Relaxed structures: P63/mmc BN(0001) on P63/mmc LaSeF(0001)

6 cells of BN(0001) on 2 of LaSeF(0001), with [1-100] along [2-1-10]; the film is strained by −3.0% and −3.0% in the plane and −1.7% along its normal. The learned potential PET-MAD placed the film on the substrate, for up to three pairs of terminations. DFT then relaxed up to 6 Å on each side of the interface, with the rest of the substrate held and the rest of the film rigid, and the same atoms of each slab alone.

The interface (36 B, 10 F, 10 La, 36 N and 10 Se atoms), relaxed in r2SCAN+rVV10:
102
Lattice="-2.1027 3.642 0 -6.308 -3.642 0 0 0 53.76" pbc="T T F"
Se -6.18 -3.568 7.275
F -2.372 -1.369 8.561
La -2.009 1.266 8.861
F -6.209 -1.161 9.199
La -6.407 1.154 9.304
Se -4.14 0.04 11.136
Se -0.072 -0.041 11.171
F -4.205 -2.428 13.204
La -6.308 -1.214 13.204
La -2.103 -1.214 13.204
F -2.103 1.214 13.204
Se -4.205 0 15.252
Se 0 0 15.252
La -4.205 -2.428 17.3
F -6.308 -1.214 17.3
F -2.103 -1.214 17.3
La -2.103 1.214 17.3
Se -4.205 0 19.348
Se 0 0 19.348
F -4.205 -2.428 21.397
La -6.308 -1.214 21.397
La -2.103 -1.214 21.397
F -2.103 1.214 21.397
Se -4.268 -0.039 23.422
Se -8.328 0.045 23.472
La -2.187 1.159 25.317
F -4.093 2.487 25.404
La -6.211 1.262 25.669
F -6.566 -1.367 26.024
Se -4.086 0.06 27.274
N -7.596 0.296 30.001
N -1.306 1.497 29.997
B -6.202 -2.131 30.086
B -2.005 2.718 30.052
B -2.007 0.291 30.238
N -3.403 2.717 30.221
N -5.511 -0.928 30.322
B -6.205 0.293 30.268
B -4.099 1.505 30.423
B -4.105 -0.922 30.459
N -3.39 0.296 30.515
N -5.51 1.5 30.475
N -6.166 -2.227 33.473
B -7.568 0.2 33.498
B -1.261 1.413 33.499
N -1.964 2.627 33.467
B -5.466 -1.014 33.575
N -6.168 0.199 33.584
N -1.961 0.2 33.587
B -3.364 2.627 33.577
N -4.066 -1.013 33.67
B -3.363 0.201 33.653
B -5.468 1.414 33.654
N -4.064 1.415 33.674
B -6.161 -2.226 36.834
N -5.46 -1.012 36.834
B -4.059 -1.012 36.834
N -7.563 0.202 36.834
B -6.161 0.202 36.834
N -3.358 0.202 36.834
B -1.956 0.202 36.834
N -5.46 1.416 36.834
B -4.059 1.416 36.834
N -1.255 1.416 36.834
N -3.358 2.63 36.834
B -1.956 2.63 36.834
N -6.161 -2.226 40.015
B -5.46 -1.012 40.015
N -4.059 -1.012 40.015
B -7.563 0.202 40.015
N -6.161 0.202 40.015
B -3.358 0.202 40.015
N -1.956 0.202 40.015
B -5.46 1.416 40.015
N -4.059 1.416 40.015
B -1.255 1.416 40.015
B -3.358 2.63 40.015
N -1.956 2.63 40.015
B -6.161 -2.254 43.279
N -5.46 -1.04 43.279
B -4.059 -1.04 43.279
N -7.563 0.174 43.279
B -6.161 0.174 43.279
N -3.357 0.174 43.279
B -1.956 0.174 43.279
N -5.46 1.388 43.279
B -4.059 1.388 43.279
N -1.255 1.388 43.279
N -3.357 2.602 43.279
B -1.956 2.602 43.279
N -6.153 -2.227 46.559
B -5.452 -1.013 46.563
N -4.05 -1.013 46.559
B -7.554 0.201 46.563
N -6.153 0.201 46.559
B -3.349 0.201 46.563
N -1.947 0.201 46.559
B -5.452 1.415 46.563
N -4.05 1.415 46.559
B -1.246 1.415 46.563
B -3.349 2.629 46.563
N -1.947 2.629 46.559

The strained slab of P63/mmc BN(0001) alone (36 B and 36 N atoms), relaxed in r2SCAN+rVV10:
72
Lattice="-2.1027 3.642 0 -6.308 -3.642 0 0 0 30.24" pbc="T T F"
B -4.078 -1.053 6.949
N -5.479 1.375 6.915
N -5.483 -1.054 6.954
B -6.182 0.161 6.979
N -3.376 0.162 7.015
B -4.079 1.376 7.026
B -6.181 -2.265 7.086
N -7.582 0.162 7.091
B -1.977 0.162 7.133
N -1.274 1.376 7.189
N -3.38 2.588 7.152
B -1.976 2.59 7.164
B -5.477 -1.005 10.322
N -4.075 -1.005 10.3
N -6.179 0.209 10.311
B -5.477 1.423 10.315
N -6.178 -2.218 10.371
B -7.58 0.21 10.367
B -3.375 0.209 10.352
N -1.974 0.21 10.407
N -4.075 1.423 10.353
B -1.272 1.424 10.403
B -3.375 2.638 10.397
N -1.973 2.638 10.415
B -6.179 -2.214 13.63
N -5.478 -1 13.63
B -4.076 -1 13.63
N -7.58 0.214 13.63
B -6.179 0.214 13.63
N -3.375 0.214 13.63
B -1.973 0.214 13.63
N -5.478 1.428 13.63
B -4.076 1.428 13.63
N -1.272 1.428 13.63
N -3.375 2.642 13.63
B -1.973 2.642 13.63
N -6.179 -2.214 16.811
B -5.478 -1 16.811
N -4.076 -1 16.811
B -7.58 0.214 16.811
N -6.179 0.214 16.811
B -3.375 0.214 16.811
N -1.973 0.214 16.811
B -5.478 1.428 16.811
N -4.076 1.428 16.811
B -1.272 1.428 16.811
B -3.375 2.642 16.811
N -1.973 2.642 16.811
B -6.178 -2.241 20.075
N -5.477 -1.028 20.075
B -4.076 -1.027 20.075
N -7.58 0.186 20.075
B -6.178 0.187 20.075
N -3.375 0.187 20.075
B -1.973 0.187 20.075
N -5.477 1.401 20.075
B -4.076 1.401 20.075
N -1.272 1.401 20.075
N -3.375 2.614 20.075
B -1.973 2.615 20.075
N -6.17 -2.214 23.355
B -5.469 -1 23.359
N -4.067 -1 23.355
B -7.572 0.214 23.359
N -6.17 0.214 23.355
B -3.366 0.214 23.359
N -1.964 0.214 23.355
B -5.469 1.428 23.359
N -4.067 1.428 23.355
B -1.264 1.428 23.359
B -3.366 2.642 23.359
N -1.964 2.642 23.355

The interface (36 B, 10 F, 10 La, 36 N and 10 Se atoms), relaxed in r2SCAN+rVV10:
102
Lattice="-2.1027 3.642 0 -6.308 -3.642 0 0 0 53.76" pbc="T T F"
F -5.739 -0.89 6.516
La -6.52 1.086 7.625
Se -4.24 -0.021 9.223
Se -0.001 0 9.3
La -6.312 -1.221 11.316
F -6.278 1.228 11.332
F -2.119 1.2 11.296
La -4.191 2.431 11.294
Se -4.205 0 13.363
Se 0 0 13.363
La -4.205 -2.428 15.411
F -6.308 -1.214 15.411
F -2.103 -1.214 15.411
La -2.103 1.214 15.411
Se -4.205 0 17.46
Se 0 0 17.46
F -4.205 -2.428 19.508
La -6.308 -1.214 19.508
La -2.103 -1.214 19.508
F -2.103 1.214 19.508
Se -4.205 0 21.556
Se 0 0 21.556
La -4.191 -2.417 23.611
F -6.333 -1.226 23.626
F -2.083 -1.2 23.617
La -2.112 1.21 23.615
Se -4.197 0.009 25.644
Se -6.296 -3.63 25.711
La -6.115 -1.093 27.302
F -4.754 -2.738 28.381
N -1.688 -0.104 30.731
B -2.397 -1.319 30.831
N -3.798 1.106 30.809
B -2.392 1.11 30.773
N -1.681 2.327 30.835
B -0.287 -0.1 30.882
N -3.791 -1.316 31.017
B -4.492 -0.102 31.005
N -5.905 -2.537 31.115
B -4.496 -2.531 31.1
B -6.599 -1.319 31.064
N -5.894 -0.104 31.14
N -2.431 1.087 34.148
N -2.433 -1.343 34.206
B -1.731 -0.128 34.179
N -0.329 -0.128 34.209
B -3.832 1.086 34.214
B -1.73 2.3 34.216
B -5.937 -2.556 34.289
N -4.535 -2.555 34.345
N -6.638 -1.341 34.3
B -3.834 -1.342 34.289
B -5.936 -0.126 34.325
N -4.532 -0.126 34.302
N -5.936 -2.558 37.523
B -4.534 -2.558 37.523
B -6.637 -1.344 37.523
N -3.833 -1.344 37.523
B -2.432 -1.344 37.523
N -5.936 -0.13 37.523
B -4.534 -0.13 37.523
N -1.731 -0.13 37.523
B -0.329 -0.13 37.523
N -3.833 1.084 37.523
B -2.432 1.084 37.523
N -1.731 2.298 37.523
B -5.936 -2.558 40.704
N -4.534 -2.558 40.704
N -6.637 -1.344 40.704
B -3.833 -1.344 40.704
N -2.432 -1.344 40.704
B -5.936 -0.13 40.704
N -4.534 -0.13 40.704
B -1.731 -0.13 40.704
N -0.329 -0.13 40.704
B -3.833 1.084 40.704
N -2.432 1.084 40.704
B -1.731 2.298 40.704
N -5.936 -2.586 43.969
B -4.534 -2.586 43.968
B -6.637 -1.372 43.968
N -3.833 -1.372 43.969
B -2.431 -1.372 43.968
N -5.936 -0.158 43.969
B -4.534 -0.158 43.968
N -1.73 -0.158 43.969
B -0.329 -0.158 43.968
N -3.833 1.056 43.969
B -2.431 1.056 43.968
N -1.73 2.27 43.969
N -4.525 -2.559 47.248
N -6.628 -1.345 47.248
N -2.423 -1.345 47.248
N -4.525 -0.131 47.248
N -0.32 -0.131 47.248
N -2.423 1.083 47.248
B -5.927 -2.559 47.252
B -3.824 -1.345 47.252
B -5.927 -0.131 47.252
B -1.722 -0.131 47.252
B -3.824 1.083 47.252
B -1.722 2.297 47.252
